Relaxed structures: Pm-3m ScPt(110) on P21/m V2O5(001)

6 cells of ScPt(110) on 4 of V2O5(001), with [001] along [100]; the film is strained by +1.9% and −4.8% in the plane and +2.2% along its normal. The learned potential PET-MAD placed the film on the substrate, for up to three pairs of terminations. DFT then relaxed up to 6 Å on each side of the interface, with the rest of the substrate held and the rest of the film rigid, and the same atoms of each slab alone.

The interface (120 O, 30 Pt, 30 Sc and 48 V atoms), relaxed in r2SCAN+rVV10:
228
Lattice="0 6.2482 0 -14.1961 0 0 0 0 44.8" pbc="T T F"
O -11.531 1.88 6.568
O -7.982 1.88 6.568
O -4.433 1.88 6.568
O -0.884 1.88 6.568
O -11.536 5.883 7.949
O -7.987 5.883 7.949
O -4.438 5.883 7.949
O -0.889 5.883 7.949
V -11.533 1.484 8.072
V -7.984 1.484 8.072
V -4.435 1.484 8.072
V -0.886 1.484 8.072
O -13.311 1.509 8.684
O -9.762 1.509 8.684
O -6.213 1.509 8.684
O -2.664 1.509 8.684
O -11.537 3.382 8.814
O -7.988 3.382 8.814
O -4.439 3.382 8.814
O -0.889 3.382 8.814
V -11.537 4.907 9.37
V -7.988 4.907 9.37
V -4.439 4.907 9.37
V -0.89 4.907 9.37
O -13.311 5.21 9.831
O -9.762 5.21 9.831
O -6.213 5.21 9.831
O -2.664 5.21 9.831
O -11.537 0.82 10.312
O -7.989 0.82 10.312
O -4.439 0.82 10.312
O -0.89 0.82 10.312
V -13.312 1.134 10.758
V -9.764 1.134 10.758
V -6.215 1.134 10.758
V -2.665 1.134 10.758
O -13.311 2.663 11.287
O -9.762 2.663 11.287
O -6.213 2.663 11.287
O -2.664 2.663 11.287
O -11.537 4.529 11.459
O -7.988 4.529 11.459
O -4.439 4.529 11.459
O -0.89 4.529 11.459
V -13.312 4.567 12.063
V -9.763 4.567 12.063
V -6.214 4.567 12.063
V -2.665 4.567 12.063
O -13.309 0.152 12.189
O -9.76 0.152 12.189
O -6.211 0.152 12.189
O -2.662 0.152 12.189
O -11.534 1.953 13.56
O -7.985 1.953 13.56
O -4.436 1.953 13.56
O -0.887 1.953 13.56
O -13.309 4.147 13.57
O -9.76 4.147 13.57
O -6.211 4.147 13.57
O -2.662 4.147 13.57
O -11.534 5.948 14.941
O -7.985 5.948 14.941
O -4.436 5.948 14.941
O -0.887 5.948 14.941
V -11.534 1.554 15.085
V -7.985 1.554 15.085
V -4.436 1.554 15.085
V -0.887 1.554 15.085
O -13.309 1.559 15.685
O -9.76 1.559 15.685
O -6.211 1.559 15.685
O -2.662 1.559 15.685
O -11.534 3.425 15.839
O -7.985 3.425 15.839
O -4.436 3.425 15.839
O -0.887 3.425 15.839
V -11.534 4.974 16.37
V -7.985 4.974 16.37
V -4.436 4.974 16.37
V -0.887 4.974 16.37
O -13.309 5.287 16.841
O -9.76 5.287 16.841
O -6.211 5.287 16.841
O -2.662 5.287 16.841
O -11.534 0.85 17.285
O -7.985 0.85 17.285
O -4.436 0.85 17.285
O -0.887 0.85 17.285
V -13.309 1.163 17.756
V -9.76 1.163 17.756
V -6.211 1.163 17.756
V -2.662 1.163 17.756
O -13.309 2.712 18.287
O -9.76 2.712 18.287
O -6.211 2.712 18.287
O -2.662 2.712 18.287
O -11.534 4.577 18.441
O -7.985 4.577 18.441
O -4.436 4.577 18.441
O -0.887 4.577 18.441
V -13.309 4.583 19.041
V -9.76 4.583 19.041
V -6.211 4.583 19.041
V -2.662 4.583 19.041
O -13.309 0.189 19.186
O -9.76 0.189 19.186
O -6.211 0.189 19.186
O -2.662 0.189 19.186
O -11.534 1.99 20.556
O -7.985 1.99 20.556
O -4.436 1.99 20.556
O -0.887 1.99 20.556
O -13.309 4.184 20.566
O -9.76 4.184 20.566
O -6.211 4.184 20.566
O -2.662 4.184 20.566
O -11.535 5.973 21.929
O -4.436 5.99 21.862
O -7.928 5.981 21.993
O -0.942 5.966 21.958
V -0.898 1.633 22.072
V -11.52 1.656 22.073
V -7.977 1.675 22.082
V -4.45 1.744 22.091
O -9.739 1.54 22.697
O -13.31 1.557 22.687
O -6.202 1.57 22.739
O -2.69 1.579 22.717
O -11.522 3.442 22.804
O -0.908 3.434 22.804
O -7.968 3.459 22.831
O -4.451 3.493 22.804
V -4.431 5.103 23.227
V -11.551 5.012 23.286
V -7.958 5.018 23.344
V -0.914 4.986 23.321
O -13.319 5.229 23.858
O -9.755 5.258 23.88
O -6.151 5.22 23.97
O -2.726 5.192 23.953
O -11.55 0.8 24.337
O -0.904 0.833 24.276
O -4.418 0.739 24.363
O -7.964 0.803 24.426
V -13.308 1.074 24.691
V -2.655 1.085 24.729
V -9.761 1.02 24.769
V -6.202 1.06 24.808
O -9.764 2.652 25.246
O -13.304 2.643 25.317
O -6.172 2.677 25.337
O -2.689 2.662 25.343
O -0.874 4.575 25.341
O -11.574 4.584 25.404
O -7.999 4.578 25.474
V -9.758 4.394 25.695
V -13.296 4.413 25.763
V -6.222 4.441 25.791
V -2.676 4.425 25.822
O -4.407 4.542 25.916
O -13.48 0.16 26.286
O -2.433 0.184 26.331
O -9.872 0.196 26.412
O -6.12 0.228 26.451
O -9.898 4.013 27.465
Sc -0.846 5.973 27.509
O -13.777 4.173 27.567
O -2.052 4.188 27.624
O -6.357 4.083 27.663
Sc -10.197 5.848 28.299
Sc -5.637 5.878 28.298
Sc -0.807 2.941 28.692
Sc -10.314 2.654 28.812
Sc -5.549 2.686 28.803
Pt -3.131 1.17 29.045
Pt -12.704 1.148 29.059
Pt -12.395 4.342 29.129
Pt -3.472 4.314 29.134
Pt -7.908 1.134 29.178
Pt -8.008 4.237 29.192
Pt -0.792 1.174 31.095
Pt -10.288 4.327 31.056
Pt -10.275 1.136 31.221
Pt -5.518 1.129 31.18
Sc -12.62 2.713 31.199
Sc -3.152 2.696 31.199
Pt -5.45 4.296 31.151
Sc -7.883 5.818 31.239
Sc -12.654 5.864 31.187
Sc -3.112 5.871 31.163
Sc -7.899 2.708 31.282
Pt -0.804 4.221 31.268
Pt -12.617 1.152 33.553
Pt -7.885 1.152 33.553
Pt -3.153 1.152 33.553
Sc -10.251 2.714 33.553
Sc -5.519 2.714 33.553
Sc -0.787 2.714 33.553
Pt -12.617 4.276 33.553
Pt -7.885 4.276 33.553
Pt -3.153 4.276 33.553
Sc -10.251 5.838 33.553
Sc -5.519 5.838 33.553
Sc -0.787 5.838 33.553
Pt -10.257 1.152 35.95
Pt -5.525 1.152 35.95
Pt -0.793 1.152 35.95
Sc -12.621 2.713 35.883
Sc -7.889 2.713 35.883
Sc -3.157 2.713 35.883
Pt -10.257 4.277 35.95
Pt -5.525 4.277 35.95
Pt -0.793 4.277 35.95
Sc -12.621 5.837 35.883
Sc -7.889 5.837 35.883
Sc -3.157 5.837 35.883
Pt -12.628 1.152 38.045
Pt -7.896 1.152 38.045
Pt -3.164 1.152 38.045
Pt -12.628 4.276 38.045
Pt -7.896 4.276 38.045
Pt -3.164 4.276 38.045
Sc -10.256 2.716 38.262
Sc -5.524 2.716 38.262
Sc -0.792 2.716 38.262
Sc -10.256 5.84 38.262
Sc -5.524 5.84 38.262
Sc -0.792 5.84 38.262

The strained slab of Pm-3m ScPt(110) alone (30 Pt and 30 Sc atoms), relaxed in r2SCAN+rVV10:
60
Lattice="0 6.2482 0 -14.1961 0 0 0 0 23.04" pbc="T T F"
Sc -10.26 2.768 6.775
Sc -5.526 2.768 6.775
Sc -0.795 2.768 6.774
Sc -10.258 5.893 6.775
Sc -5.527 5.892 6.775
Sc -0.795 5.892 6.775
Pt -12.626 1.205 6.998
Pt -7.894 1.206 6.998
Pt -3.162 1.205 6.998
Pt -12.626 4.329 6.998
Pt -7.894 4.329 6.997
Pt -3.162 4.329 6.998
Pt -10.253 1.205 9.106
Pt -5.523 1.205 9.105
Pt -0.79 1.206 9.102
Pt -10.254 4.329 9.101
Pt -5.521 4.329 9.101
Pt -0.79 4.33 9.104
Sc -12.627 2.767 9.169
Sc -7.895 2.767 9.169
Sc -3.163 2.767 9.169
Sc -12.627 5.891 9.169
Sc -7.895 5.891 9.169
Sc -3.163 5.891 9.169
Pt -12.667 1.205 11.523
Pt -7.935 1.205 11.523
Pt -3.203 1.205 11.523
Sc -10.301 2.767 11.523
Sc -5.569 2.767 11.523
Sc -0.837 2.767 11.523
Pt -12.667 4.329 11.523
Pt -7.935 4.329 11.523
Pt -3.203 4.329 11.523
Sc -10.301 5.891 11.523
Sc -5.569 5.891 11.523
Sc -0.837 5.891 11.523
Pt -10.307 1.206 13.92
Pt -5.575 1.206 13.92
Pt -0.843 1.206 13.92
Sc -12.671 2.766 13.854
Sc -7.939 2.766 13.854
Sc -3.207 2.766 13.854
Pt -10.307 4.33 13.92
Pt -5.575 4.33 13.92
Pt -0.843 4.33 13.92
Sc -12.671 5.891 13.854
Sc -7.939 5.891 13.854
Sc -3.207 5.891 13.854
Pt -12.678 1.205 16.015
Pt -7.946 1.205 16.015
Pt -3.214 1.205 16.015
Pt -12.678 4.329 16.015
Pt -7.946 4.329 16.015
Pt -3.214 4.329 16.015
Sc -10.306 2.77 16.232
Sc -5.574 2.77 16.232
Sc -0.842 2.77 16.232
Sc -10.306 5.894 16.232
Sc -5.574 5.894 16.232
Sc -0.842 5.894 16.232
